Relaxed structures from a DFT study of the gas-phase silylation Pt(CH3)3Cp + SiH4 → Pt(SiH3)(CH3)3 + CpH

They can include metastable forms and fragments. Learned potentials proposed many of the starting structures.

The products' complex (8 C, 18 H, 1 Pt and 1 Si atoms, singlet), relaxed in ωB97X-D3(BJ):
28
pbc="F F F"
Pt 0.554 -0.134 -0.63
C 0.242 1.861 0.223
H 0.09 2.777 -0.373
H 1.308 1.882 0.502
H -0.379 1.93 1.124
C 1.298 -1.938 -1.344
H 1.27 -2.005 -2.442
H 2.36 -2.023 -1.044
H 0.772 -2.819 -0.934
C 1.525 0.703 -2.234
H 2.574 0.367 -2.208
H 1.092 0.361 -3.186
H 1.506 1.804 -2.218
C -1.343 0.044 2.531
H -1.819 0.73 3.235
C -1.935 -0.541 1.472
H -2.977 -0.434 1.169
C -0.938 -1.356 0.746
H -1.198 -2.111 0.004
C 0.284 -1.229 1.383
H 1.119 -1.922 1.275
C 0.103 -0.362 2.606
H 0.292 -0.974 3.508
Si -1.284 1.122 -1.259
H -2.008 -0.042 -1.866
H -1.019 2.086 -2.354
H 0.796 0.493 2.661
H -2.287 1.731 -0.346
